Relaxed structures from a DFT study of an O vacancy near the interface of Hf0.5Zr0.5O2/SiO2 on Si(001)

They can include metastable forms and reference structures, such as a clean host or a free molecule. Learned potentials proposed many of the starting structures, and made any amorphous part.

A reaction's end (H5Hf17O129Si122Zr16, charge +1), relaxed in r2SCAN:
289
Lattice="10.8885 0 0 0 10.8885 0 1.0861 -0.355 38.0228" pbc="T T T"
O 2.86 2.748 0.114
O 8.33 8.126 0.187
Si 4.034 3.879 0.28
Si 9.463 9.292 0.276
Si 1.602 1.75 0.417
Si 2.014 7.075 0.399
Si 4.117 9.405 0.412
Si 7.213 6.987 0.508
Si 7.519 1.823 0.585
Si 9.195 3.599 0.603
Si 2.844 0.073 1.608
Si 0.253 8.179 1.55
Si 8.495 0.044 1.725
Si 5.682 2.813 1.652
Si 3.045 5.484 1.727
Si 5.648 8.219 1.744
Si 8.329 5.407 1.8
Si 0.118 2.79 1.851
Si 4.287 1.402 2.973
Si 9.803 6.819 3.002
Si 1.55 9.558 3
Si 1.577 4.179 3.073
Si 4.364 6.826 3.131
Si 7.048 9.595 3.052
Si 9.805 1.319 3.195
Si 6.944 4.128 3.16
Si 5.648 0.054 4.383
Si 8.369 2.731 4.439
Si 2.948 2.763 4.376
Si 0.236 5.516 4.442
Si 2.934 8.214 4.385
Si 8.424 8.192 4.372
Si 0.281 -0.024 4.495
Si 5.67 5.493 4.537
Si 1.631 1.398 5.791
Si 7.004 1.388 5.781
Si 4.275 4.105 5.801
Si 9.756 4.117 5.774
Si 1.593 6.871 5.782
Si 7.082 6.862 5.808
Si 9.759 9.524 5.795
Si 4.308 9.568 5.763
Si 8.389 0.025 7.112
Si 0.24 2.756 7.132
Si 5.662 2.755 7.137
Si 2.938 5.499 7.133
Si 5.688 8.219 7.138
Si 2.978 0.044 7.16
Si 8.42 5.476 7.165
Si 0.233 8.186 7.162
Si 4.345 1.402 8.525
Si 9.745 1.389 8.475
Si 1.592 4.143 8.489
Si 7.025 4.109 8.495
Si 4.323 6.836 8.493
Si 9.775 6.834 8.538
Si 1.599 9.554 8.499
Si 7.058 9.573 8.503
Si 11.086 0.006 9.828
Si 8.375 2.736 9.849
Si 2.988 2.813 9.833
Si 5.728 0.048 9.871
Si 5.681 5.475 9.861
Si 11.134 5.472 9.884
Si 2.982 8.209 9.859
Si 8.4 8.206 9.877
Si 1.596 1.408 11.067
Si 9.715 4.116 11.189
Si 1.62 6.85 11.223
Si 7.025 6.845 11.223
Si 4.392 9.556 11.204
Si 7.062 1.385 11.287
Si 4.352 4.132 11.271
Si 9.739 9.565 11.269
Si 3.009 0.12 12.395
Si 11.088 2.683 12.42
Si 3.005 5.542 12.605
Si 8.385 5.501 12.575
Si 5.721 8.199 12.644
Si 11.143 8.204 12.583
Si 8.364 -0.011 12.7
Si 5.717 2.76 12.656
Si 1.552 4.072 13.69
Si 1.717 9.634 13.735
Si 4.319 1.345 13.93
Si 9.825 1.353 13.927
Si 7.068 4.149 14.018
Si 9.768 6.854 13.952
Si 4.307 6.918 14.067
Si 7.04 9.512 14.165
Si 2.652 2.555 15.038
Si 0.609 0.216 15.147
Si 10.979 5.212 15.072
Si 8.777 3.004 15.185
Si 3.334 8.788 15.196
Si 5.13 10.43 15.24
Si 5.918 5.768 15.333
Si 8.273 7.886 15.486
O 1.609 1.427 15.615
O 9.891 4.113 15.701
O 7.099 6.797 15.805
H 0.887 5.834 16.155
O 3.072 3.42 16.36
O 8.203 2.239 16.516
O 11.245 10.265 16.546
H 5.389 -0.035 16.648
O 2.542 8.648 16.665
O 5.241 5.334 16.756
O 8.928 8.157 16.992
Si 1.337 9.366 17.488
Si 2.598 3.436 17.899
Si 7.924 2.7 18.032
O 10.039 5.965 17.996
O 6.468 3.415 18.053
O 1.085 4.041 18.065
Si 5.354 4.583 18.164
Si 9.838 7.558 18.199
O 11.29 8.261 18.209
O 2.635 1.927 18.452
O 9.242 3.535 18.519
O 3.838 4.204 18.641
Si 10.521 4.549 18.626
O 2.018 10.264 18.657
O 7.725 1.424 18.98
Si 2.051 0.796 19.411
O 5.968 5.51 19.353
O 9.151 7.813 19.685
O 11.41 1.254 19.796
O 6.784 10.078 20.003
O 10.758 4.788 20.209
Si 7.606 0.566 20.323
O 9.163 0.265 20.767
O 2.912 0.703 20.776
Si 6.36 5.133 20.877
Si 10.511 1.065 21.098
O 7.83 4.558 21.212
Hf 6.065 8.729 21.224
Si 9.289 8.029 21.284
O 5.247 4.089 21.498
O 6.967 1.317 21.602
O 6.316 6.611 21.569
O 3.257 5.737 21.725
Zr 9.784 4.503 21.835
O 10.355 9.084 21.774
O 10.142 2.439 21.932
O 4.194 8.223 21.936
O 7.88 8.489 22.028
O 9.449 6.622 22.129
O 1.594 7.733 22.174
O 11.459 0.456 22.332
O 2.719 3.179 22.262
Si 3.86 4.337 22.262
Si 3.046 7.175 22.407
O 5.716 10.08 22.613
Hf 2.817 1.115 22.684
O 11.319 4.864 23.204
Zr 0.792 9.264 23.208
Zr 7.614 6.597 23.338
O 2.716 10.016 23.294
Hf 6.513 0.894 23.482
O 4.679 1.721 23.567
O 3.866 4.518 23.92
O 6.469 4.979 23.873
Hf 10.478 1.624 23.978
O 8.438 1.983 23.99
O 8.888 4.89 23.977
O 3.36 7.165 24.079
O 5.913 7.578 24.149
Zr 4.514 9.115 24.077
Hf 1.814 3.855 24.248
O 11.51 7.893 24.74
O 10.79 -0.163 24.782
Zr 10.43 6.087 24.791
O 8.717 7.476 24.818
O 5.957 10.299 25.011
H 2.303 0.944 25.096
Zr 7.544 3.624 25.07
Hf 5.041 5.904 25.056
O 3.199 0.568 25.264
O 11.004 3.051 25.311
O 6.529 1.773 25.444
O 1.359 5.522 25.564
Zr 4.505 2.265 25.731
O 2.652 3.059 25.979
O 5.555 4.048 26.023
O 3.655 8.892 26.03
Hf 2.163 7.353 26.11
O 6.703 6.27 26.373
O 8.59 9.792 26.491
O 3.773 6.103 26.586
O 9.751 6.017 26.665
Zr 6.768 -0.246 26.832
Hf 8.278 7.595 26.826
Hf 10.49 10.466 26.866
O 7.971 3.749 26.987
O 1.241 9.144 26.988
O 1.418 0.799 27.084
O 9.891 1.49 27.107
Zr 2.974 10.462 27.157
O 4.718 0.894 27.309
Hf 0.895 2.747 27.273
O 6.532 8.798 27.63
Zr 6.474 4.932 27.967
O 1.893 6.916 28.14
O 9.902 7.949 28.111
O 7.243 1.168 28.206
O 10.351 3.94 28.269
O 2.211 3.781 28.422
Hf 8.851 2.512 28.481
O 4.861 3.676 28.517
Zr 3.33 5.493 28.603
O 7.979 6.2 28.625
Hf 9.902 5.868 28.845
O 5.19 6.416 28.942
O 10.541 10.361 28.938
Zr 11.631 8.521 29.102
O 2.693 9.699 29.079
Zr 5.578 1.917 29.263
O 11.727 1.909 29.465
O 7.261 3.477 29.48
Hf 5.786 8.323 29.487
O 5.388 10.461 29.647
O 3.691 1.489 29.913
O 11.02 6.914 30.207
Hf 2.316 2.954 30.309
O 9.185 1.864 30.366
O 2.888 5.09 30.479
O 7.384 8.204 30.488
Zr 10.831 0.494 30.704
Hf 3.646 10.376 30.656
O 9.512 4.668 30.811
O 4.448 8.496 31.005
O 11.645 9.361 31.013
O 5.794 2.51 31.312
Zr 7.878 3.253 31.519
O 1.94 0.853 31.675
O 1.011 3.678 31.745
Si 10.537 4.501 32.044
Si 7.682 8.41 32.065
O 3.454 3.342 32.171
O 7.032 4.964 32.162
O 2.371 7.209 32.343
O 9.133 7.835 32.343
Hf 11.119 7.855 32.282
O 9.84 0.162 32.426
O 7.439 9.966 32.406
Si 4.798 2.58 32.606
Zr 2.481 5.171 32.597
O 7.723 1.713 32.744
O 11.188 5.805 32.726
O 3.159 9.823 32.779
O 4.246 1.073 32.926
O 6.464 7.609 32.878
Si 8.354 0.264 33.052
Si 2.712 0.466 33.081
O 9.711 3.592 33.144
O 4.7 5.948 33.074
Hf 4.028 7.946 33.072
Si 6.35 5.954 33.212
O 5.416 3.299 33.927
O 11.176 8.736 34.039
O 1.904 0.785 34.399
O 2.399 5.228 34.546
O 7.174 5.84 34.609
O 8.201 0.071 34.664
Si 9.951 3.443 34.815
O 3.377 7.641 34.917
O 11.481 2.885 35.133
O 8.752 2.518 35.336
O 9.237 7.483 35.335
O 3.458 2.557 35.388
O 9.622 4.924 35.356
Si 1.931 1.967 35.53
Si 5.085 2.814 35.473
Si 10.726 8.166 35.479
O 6.163 1.584 35.634
Si 8.475 6.072 35.576
Si 2.411 6.486 35.572
Si 7.775 1.258 35.679
O 11.791 7.005 35.845
O 5.419 3.846 36.686
O 10.792 9.266 36.694
O 1.857 1.286 36.993
O 2.858 5.917 37.019
O 7.866 6.005 37.075
O 8.147 0.807 37.169
H 5.85 9.614 37.219
H 10.756 3.66 37.288
O 4.121 7.911 37.957

A reaction's end (H5Hf17O129Si122Zr16, charge +1), relaxed in r2SCAN:
289
Lattice="10.8885 0 0 0 10.8885 0 1.0861 -0.355 38.0228" pbc="T T T"
O 2.865 2.747 0.112
O 8.339 8.126 0.178
Si 4.037 3.88 0.28
Si 9.467 9.297 0.264
Si 1.605 1.752 0.412
Si 2.021 7.083 0.391
Si 4.127 9.41 0.415
Si 7.216 6.995 0.503
Si 7.52 1.825 0.581
Si 9.199 3.601 0.601
Si 0.26 8.185 1.544
Si 2.849 0.076 1.608
Si 8.5 0.046 1.719
Si 5.687 2.816 1.653
Si 3.048 5.488 1.721
Si 5.656 8.223 1.747
Si 0.123 2.791 1.849
Si 8.333 5.41 1.795
Si 4.294 1.402 2.974
Si 9.811 6.82 2.997
Si 1.558 9.559 3
Si 1.586 4.179 3.072
Si 4.371 6.825 3.13
Si 7.059 9.596 3.053
Si 9.812 1.318 3.193
Si 6.953 4.13 3.159
Si 5.658 0.055 4.385
Si 8.379 2.731 4.439
Si 2.958 2.763 4.378
Si 0.245 5.517 4.441
Si 2.943 8.214 4.386
Si 8.436 8.191 4.372
Si 0.289 -0.024 4.496
Si 5.679 5.493 4.538
Si 1.643 1.396 5.793
Si 7.016 1.387 5.784
Si 4.288 4.102 5.804
Si 9.768 4.115 5.775
Si 1.604 6.868 5.784
Si 7.095 6.86 5.81
Si 9.772 9.521 5.798
Si 4.32 9.566 5.765
Si 8.401 0.023 7.116
Si 0.253 2.755 7.135
Si 5.676 2.753 7.143
Si 2.951 5.496 7.136
Si 5.701 8.217 7.141
Si 2.991 0.041 7.165
Si 8.434 5.474 7.168
Si 0.246 8.184 7.167
Si 4.36 1.397 8.532
Si 9.761 1.383 8.479
Si 1.608 4.137 8.495
Si 7.043 4.104 8.502
Si 4.338 6.832 8.497
Si 9.791 6.829 8.544
Si 1.615 9.549 8.506
Si 7.072 9.57 8.508
Si 11.104 0.002 9.835
Si 3.003 2.806 9.842
Si 5.742 0.042 9.88
Si 8.396 2.73 9.857
Si 5.697 5.47 9.866
Si 11.153 5.466 9.892
Si 3 8.202 9.866
Si 8.418 8.204 9.882
Si 1.615 1.399 11.081
Si 9.742 4.103 11.199
Si 1.64 6.842 11.233
Si 7.043 6.842 11.226
Si 4.407 9.549 11.215
Si 7.082 1.377 11.295
Si 4.369 4.127 11.277
Si 9.759 9.559 11.277
Si 3.023 0.106 12.413
Si 11.115 2.673 12.443
Si 3.026 5.535 12.62
Si 8.408 5.495 12.569
Si 11.166 8.198 12.592
Si 8.388 -0.017 12.711
Si 5.735 2.751 12.659
Si 5.74 8.192 12.654
Si 1.587 4.059 13.716
Si 1.734 9.621 13.764
Si 4.344 1.332 13.938
Si 9.849 1.34 13.949
Si 7.091 4.146 14.008
Si 9.792 6.838 13.95
Si 4.328 6.914 14.083
Si 7.066 9.5 14.173
Si 2.686 2.535 15.066
Si 11.003 5.204 15.081
Si 0.63 0.201 15.186
Si 8.794 3.005 15.183
Si 3.358 8.784 15.225
Si 5.946 5.756 15.333
Si 5.159 10.422 15.251
Si 8.302 7.866 15.487
O 1.634 1.414 15.632
O 9.91 4.109 15.707
O 7.124 6.785 15.817
H 0.908 5.829 16.164
O 3.118 3.352 16.411
O 8.192 2.255 16.509
O 11.291 10.274 16.603
H 5.421 -0.036 16.656
O 5.271 5.296 16.748
O 2.583 8.661 16.704
O 8.98 8.132 16.982
Si 1.384 9.374 17.547
Si 2.637 3.387 17.949
Si 7.941 2.688 18.036
O 10.097 5.946 18.001
O 6.487 3.405 18.108
O 1.115 3.983 18.083
Si 5.371 4.575 18.171
Si 9.88 7.539 18.2
O 11.325 8.259 18.242
O 9.266 3.517 18.518
O 2.721 1.904 18.568
Si 10.555 4.518 18.627
O 3.857 4.211 18.661
O 2.074 10.249 18.729
O 7.763 1.384 18.948
O 5.971 5.529 19.348
Si 2.131 0.766 19.527
O 9.152 7.783 19.669
O 0.59 1.24 19.85
O 6.826 10.038 19.974
O 10.775 4.76 20.215
Si 7.656 0.522 20.288
O 9.214 0.239 20.738
O 2.937 0.647 20.921
Si 6.359 5.12 20.864
Si 10.545 1.044 21.121
O 7.824 4.516 21.172
Hf 6.069 8.705 21.192
Si 9.279 8.004 21.267
O 5.25 4.073 21.486
O 7.023 1.269 21.571
O 6.333 6.59 21.57
O 3.242 5.69 21.722
Zr 9.755 4.479 21.807
O 10.355 9.052 21.75
O 10.148 2.421 21.941
O 4.199 8.183 21.912
O 7.878 8.481 22.019
O 9.417 6.593 22.108
O 1.587 7.697 22.156
O 2.729 3.131 22.281
Si 3.865 4.295 22.257
O 11.456 0.434 22.386
Si 3.041 7.142 22.386
O 5.723 10.055 22.581
Hf 2.809 1.074 22.866
O 11.294 4.888 23.17
Zr 0.774 9.22 23.199
Zr 7.608 6.592 23.344
O 2.693 9.926 23.32
Hf 6.582 0.847 23.442
O 4.808 1.748 23.526
O 3.849 4.489 23.919
O 6.467 4.959 23.86
Hf 10.474 1.625 23.992
O 8.435 2 23.965
O 8.88 4.88 23.981
Zr 4.52 9.09 24.044
O 3.362 7.125 24.056
O 5.912 7.55 24.149
Hf 1.766 3.896 24.162
O 11.495 7.841 24.723
O 10.725 -0.183 24.775
Zr 10.407 6.057 24.826
O 8.715 7.459 24.832
Hf 5.029 5.872 25.038
O 5.982 10.27 24.987
O 3.248 0.645 25.134
Zr 7.547 3.622 25.066
O 10.979 3.082 25.313
O 6.607 1.706 25.479
H 2.347 2.029 25.574
O 1.363 5.485 25.562
Zr 4.635 2.143 25.65
O 2.588 2.928 25.95
O 5.531 3.995 25.994
O 3.636 8.867 25.967
Hf 2.161 7.346 26.078
O 6.691 6.237 26.364
O 8.567 9.773 26.501
O 3.763 6.072 26.568
O 9.738 6 26.694
Hf 8.257 7.588 26.838
Hf 10.461 10.477 26.845
Zr 6.751 10.623 26.828
O 1.206 9.157 26.915
Zr 2.93 10.525 26.939
O 1.349 0.841 27.022
O 7.938 3.747 26.992
O 9.827 1.5 27.107
O 4.711 0.859 27.292
Hf 0.788 2.773 27.33
O 6.498 8.78 27.618
Zr 6.449 4.932 27.974
O 1.899 6.943 28.109
O 9.888 7.952 28.108
O 7.203 1.145 28.233
O 10.28 3.946 28.309
O 2.18 3.802 28.38
Hf 8.779 2.498 28.492
O 4.837 3.693 28.541
Zr 3.32 5.509 28.59
O 7.949 6.212 28.633
Hf 9.871 5.89 28.876
O 5.169 6.429 28.932
O 2.696 9.747 28.937
O 10.536 10.371 28.928
Zr 11.651 8.546 29.052
Zr 5.541 1.906 29.284
O 11.708 1.932 29.442
O 7.233 3.487 29.492
Hf 5.737 8.35 29.478
O 5.348 10.484 29.675
O 3.655 1.512 29.91
O 11.031 6.95 30.192
Hf 2.299 2.989 30.294
O 9.179 1.881 30.372
O 2.842 5.108 30.457
O 7.343 8.237 30.469
Hf 3.547 10.371 30.581
Zr 10.826 0.506 30.688
O 9.494 4.705 30.825
O 4.364 8.494 30.96
O 11.734 9.387 30.971
O 5.788 2.505 31.324
Zr 7.867 3.268 31.528
O 1.92 0.89 31.665
O 0.996 3.7 31.74
Si 7.67 8.433 32.041
O 3.455 3.377 32.143
Si 10.527 4.529 32.05
O 7.013 4.977 32.158
Hf 11.126 7.886 32.247
O 2.356 7.229 32.339
O 9.134 7.872 32.289
O 9.832 0.137 32.397
O 7.422 9.983 32.404
Si 4.783 2.604 32.61
Zr 2.474 5.195 32.591
O 7.74 1.726 32.748
O 11.18 5.838 32.719
O 3.145 9.853 32.751
O 6.456 7.628 32.856
Si 8.355 0.269 33.045
O 4.224 1.115 32.964
Si 2.703 0.493 33.067
O 4.686 5.977 33.057
Hf 4.013 7.981 33.051
O 9.707 3.616 33.15
Si 6.335 5.976 33.203
O 5.404 3.331 33.926
O 11.165 8.748 34.017
O 1.886 0.803 34.386
O 2.395 5.244 34.537
O 7.163 5.865 34.599
O 8.213 0.082 34.659
Si 9.948 3.461 34.821
O 3.368 7.664 34.897
O 11.478 2.904 35.136
O 8.752 2.531 35.338
O 9.229 7.5 35.318
O 3.453 2.571 35.389
O 9.612 4.941 35.359
Si 1.927 1.976 35.525
Si 5.082 2.825 35.468
Si 10.719 8.18 35.46
O 6.164 1.596 35.614
Si 8.464 6.091 35.569
Si 2.407 6.506 35.559
Si 7.776 1.268 35.672
O 11.785 7.02 35.827
O 5.422 3.85 36.687
O 10.788 9.275 36.681
O 1.859 1.29 36.987
O 2.858 5.939 37.005
O 7.856 6.026 37.068
O 8.139 0.816 37.163
H 5.863 9.62 37.224
H 10.761 3.662 37.288
O 4.134 7.915 37.954

A reaction's end (H5Hf17O129Si122Zr16, charge +1), relaxed in r2SCAN:
289
Lattice="10.8885 0 0 0 10.8885 0 1.0861 -0.355 38.0228" pbc="T T T"
O 2.861 2.743 0.114
O 8.332 8.122 0.181
Si 4.036 3.873 0.28
Si 9.465 9.288 0.267
Si 1.601 1.747 0.41
Si 2.017 7.073 0.393
Si 4.119 9.404 0.417
Si 7.213 6.985 0.501
Si 7.519 1.818 0.576
Si 9.194 3.595 0.6
Si 0.253 8.174 1.548
Si 2.842 0.07 1.61
Si 8.494 0.039 1.719
Si 5.683 2.805 1.652
Si 3.043 5.48 1.724
Si 5.649 8.214 1.744
Si 0.117 2.784 1.848
Si 8.327 5.402 1.798
Si 4.286 1.397 2.976
Si 9.802 6.814 3.001
Si 1.548 9.553 3.002
Si 1.577 4.174 3.072
Si 4.362 6.82 3.131
Si 7.05 9.589 3.052
Si 9.803 1.313 3.193
Si 6.944 4.122 3.16
Si 5.647 0.048 4.386
Si 8.369 2.725 4.441
Si 2.947 2.758 4.38
Si 0.235 5.51 4.443
Si 2.933 8.208 4.388
Si 8.424 8.186 4.375
Si 0.278 -0.03 4.498
Si 5.668 5.487 4.54
Si 1.629 1.392 5.795
Si 7.003 1.382 5.786
Si 4.274 4.099 5.806
Si 9.755 4.11 5.779
Si 1.591 6.864 5.787
Si 7.081 6.856 5.812
Si 9.758 9.518 5.801
Si 4.307 9.562 5.768
Si 8.386 0.018 7.12
Si 0.238 2.75 7.138
Si 5.661 2.749 7.145
Si 2.936 5.492 7.141
Si 5.686 8.212 7.145
Si 2.976 0.038 7.167
Si 8.418 5.47 7.171
Si 0.231 8.18 7.17
Si 4.342 1.396 8.534
Si 9.743 1.381 8.484
Si 1.59 4.135 8.499
Si 7.024 4.102 8.505
Si 4.321 6.83 8.502
Si 9.773 6.827 8.547
Si 1.597 9.547 8.508
Si 7.055 9.567 8.513
Si 11.085 -0.001 9.839
Si 2.984 2.804 9.846
Si 5.723 0.042 9.883
Si 8.374 2.728 9.861
Si 5.678 5.468 9.872
Si 11.132 5.465 9.896
Si 2.98 8.201 9.87
Si 8.398 8.2 9.889
Si 1.593 1.398 11.084
Si 9.715 4.106 11.203
Si 1.617 6.843 11.236
Si 7.021 6.839 11.235
Si 4.386 9.551 11.219
Si 7.06 1.377 11.3
Si 4.348 4.126 11.283
Si 9.737 9.557 11.283
Si 3 0.108 12.418
Si 11.088 2.674 12.44
Si 3.001 5.536 12.622
Si 8.381 5.492 12.585
Si 11.142 8.197 12.6
Si 8.363 -0.018 12.716
Si 5.712 2.751 12.668
Si 5.715 8.195 12.658
Si 1.554 4.062 13.713
Si 1.708 9.625 13.768
Si 4.317 1.335 13.946
Si 9.824 1.344 13.948
Si 7.061 4.144 14.029
Si 9.768 6.841 13.963
Si 4.298 6.92 14.084
Si 7.039 9.503 14.181
Si 2.654 2.543 15.062
Si 10.975 5.201 15.09
Si 0.603 0.208 15.185
Si 8.769 2.998 15.197
Si 3.327 8.787 15.234
Si 5.911 5.766 15.34
Si 5.13 10.424 15.26
Si 8.275 7.871 15.499
O 1.608 1.419 15.639
O 9.884 4.106 15.719
O 7.097 6.786 15.819
H 0.881 5.821 16.177
O 3.074 3.389 16.396
O 8.187 2.233 16.525
O 11.252 10.277 16.599
H 5.394 -0.035 16.665
O 2.544 8.665 16.712
O 5.219 5.34 16.759
O 8.94 8.131 17.003
Si 1.338 9.375 17.546
Si 2.606 3.409 17.936
Si 7.902 2.695 18.04
O 10.06 5.949 18.027
O 6.459 3.434 18.053
O 1.081 3.989 18.1
Si 5.339 4.595 18.168
Si 9.838 7.542 18.223
O 11.281 8.267 18.254
O 2.709 1.91 18.522
O 9.231 3.513 18.535
Si 10.518 4.519 18.647
O 3.827 4.22 18.659
O 2.018 10.261 18.73
O 7.665 1.419 18.978
O 5.948 5.523 19.358
Si 2.12 0.789 19.493
O 9.113 7.788 19.695
O 0.617 1.314 19.884
O 6.795 10.053 20.022
O 10.736 4.751 20.236
Si 7.635 0.538 20.311
O 9.221 0.283 20.672
O 2.997 0.659 20.857
Si 6.318 5.138 20.883
Si 10.535 1.078 21.124
O 7.783 4.537 21.211
Si 9.227 8.024 21.292
Hf 6.004 8.743 21.252
O 5.193 4.098 21.494
O 7.057 1.259 21.633
O 6.294 6.617 21.571
O 3.177 5.705 21.748
Zr 9.727 4.498 21.843
O 10.296 9.083 21.764
O 4.139 8.195 21.91
O 10.123 2.43 21.991
O 9.393 6.617 22.143
O 7.827 8.506 22.056
O 1.529 7.7 22.18
O 2.683 3.132 22.322
Si 3.809 4.314 22.275
O 11.419 0.447 22.38
Si 2.993 7.164 22.41
O 5.54 10.149 22.578
Hf 2.957 1.036 22.774
O 11.269 4.823 23.215
Zr 0.726 9.241 23.204
O 2.643 9.952 23.274
Zr 7.558 6.607 23.358
Hf 6.529 0.845 23.493
O 4.766 1.812 23.494
H 1.592 1.889 23.92
O 3.827 4.532 23.933
O 6.421 4.981 23.862
Hf 10.376 1.586 24.008
O 8.412 1.917 24.03
O 8.833 4.87 23.989
O 3.321 7.17 24.08
O 5.868 7.584 24.134
Zr 4.462 9.155 24.13
Hf 1.802 3.915 24.305
O 11.476 7.86 24.738
O 10.663 -0.218 24.764
Zr 10.377 6.079 24.779
O 8.695 7.469 24.828
O 6.13 10.198 24.949
O 3.521 0.396 25.128
Zr 7.47 3.615 25.082
Hf 5.018 5.907 25.061
O 10.996 3.015 25.275
O 6.507 1.724 25.465
O 1.357 5.494 25.528
Zr 4.475 2.18 25.708
O 2.632 2.999 25.953
O 5.542 4.022 26.013
Hf 2.144 7.341 26.099
O 3.687 8.783 26.057
O 6.692 6.261 26.364
O 8.593 9.768 26.532
O 3.733 6.048 26.575
O 9.767 6.006 26.658
Hf 8.273 7.592 26.844
Zr 6.785 10.633 26.816
O 1.247 9.129 26.934
Hf 10.496 10.44 26.858
O 1.413 0.776 26.953
O 7.971 3.749 26.968
Zr 2.994 10.481 26.976
O 9.891 1.471 27.097
Hf 0.906 2.703 27.283
O 4.697 0.906 27.355
O 6.514 8.794 27.618
Zr 6.474 4.929 27.971
O 1.871 6.887 28.118
O 9.926 7.944 28.093
O 7.249 1.161 28.201
O 10.36 3.929 28.251
O 2.229 3.766 28.396
Hf 8.852 2.507 28.466
O 4.87 3.695 28.551
Zr 3.342 5.483 28.595
O 8 6.193 28.609
Hf 9.929 5.868 28.836
O 5.194 6.422 28.92
O 10.571 10.351 28.928
O 2.731 9.711 28.974
Zr 11.677 8.524 29.073
Zr 5.581 1.902 29.268
O 0.88 1.884 29.409
O 7.278 3.476 29.471
Hf 5.766 8.342 29.476
O 5.393 10.473 29.676
O 3.704 1.501 29.936
O 11.038 6.933 30.196
O 9.225 1.872 30.346
Hf 2.329 2.962 30.298
O 2.862 5.095 30.464
O 7.373 8.208 30.464
Hf 3.601 10.367 30.597
Zr 10.856 0.493 30.685
O 9.529 4.679 30.794
O 4.411 8.486 30.974
O 11.732 9.369 30.985
O 5.815 2.514 31.316
Zr 7.893 3.261 31.508
O 1.945 0.874 31.665
O 1.015 3.67 31.732
Si 10.55 4.508 32.031
Si 7.691 8.414 32.037
O 3.475 3.364 32.15
O 7.043 4.968 32.151
O 2.377 7.216 32.339
O 9.15 7.849 32.301
Hf 11.139 7.866 32.255
O 9.855 0.133 32.393
O 7.447 9.967 32.39
Si 4.811 2.595 32.603
Zr 2.493 5.179 32.59
O 7.76 1.713 32.721
O 11.203 5.814 32.707
O 3.172 9.84 32.755
O 6.476 7.614 32.857
Si 8.373 0.258 33.032
O 4.252 1.102 32.952
Si 2.729 0.482 33.067
O 9.72 3.606 33.134
O 4.707 5.96 33.054
Hf 4.034 7.964 33.054
Si 6.357 5.961 33.197
O 5.425 3.32 33.924
O 11.178 8.736 34.021
O 1.909 0.792 34.384
O 2.41 5.233 34.537
O 8.22 0.074 34.646
O 7.178 5.848 34.596
Si 9.961 3.45 34.805
O 3.386 7.649 34.901
O 11.49 2.893 35.124
O 8.764 2.521 35.321
O 9.627 4.929 35.349
O 9.241 7.486 35.321
O 3.466 2.562 35.385
Si 1.939 1.969 35.519
Si 5.095 2.817 35.465
Si 10.731 8.168 35.463
O 6.176 1.587 35.612
Si 8.477 6.076 35.566
Si 2.421 6.494 35.56
Si 7.787 1.26 35.662
O 11.799 7.009 35.829
O 5.429 3.839 36.688
O 10.795 9.262 36.685
O 1.862 1.287 36.983
O 2.865 5.925 37.008
O 7.868 6.009 37.065
O 8.153 0.81 37.154
H 5.853 9.616 37.225
H 10.755 3.656 37.286
O 4.124 7.911 37.958
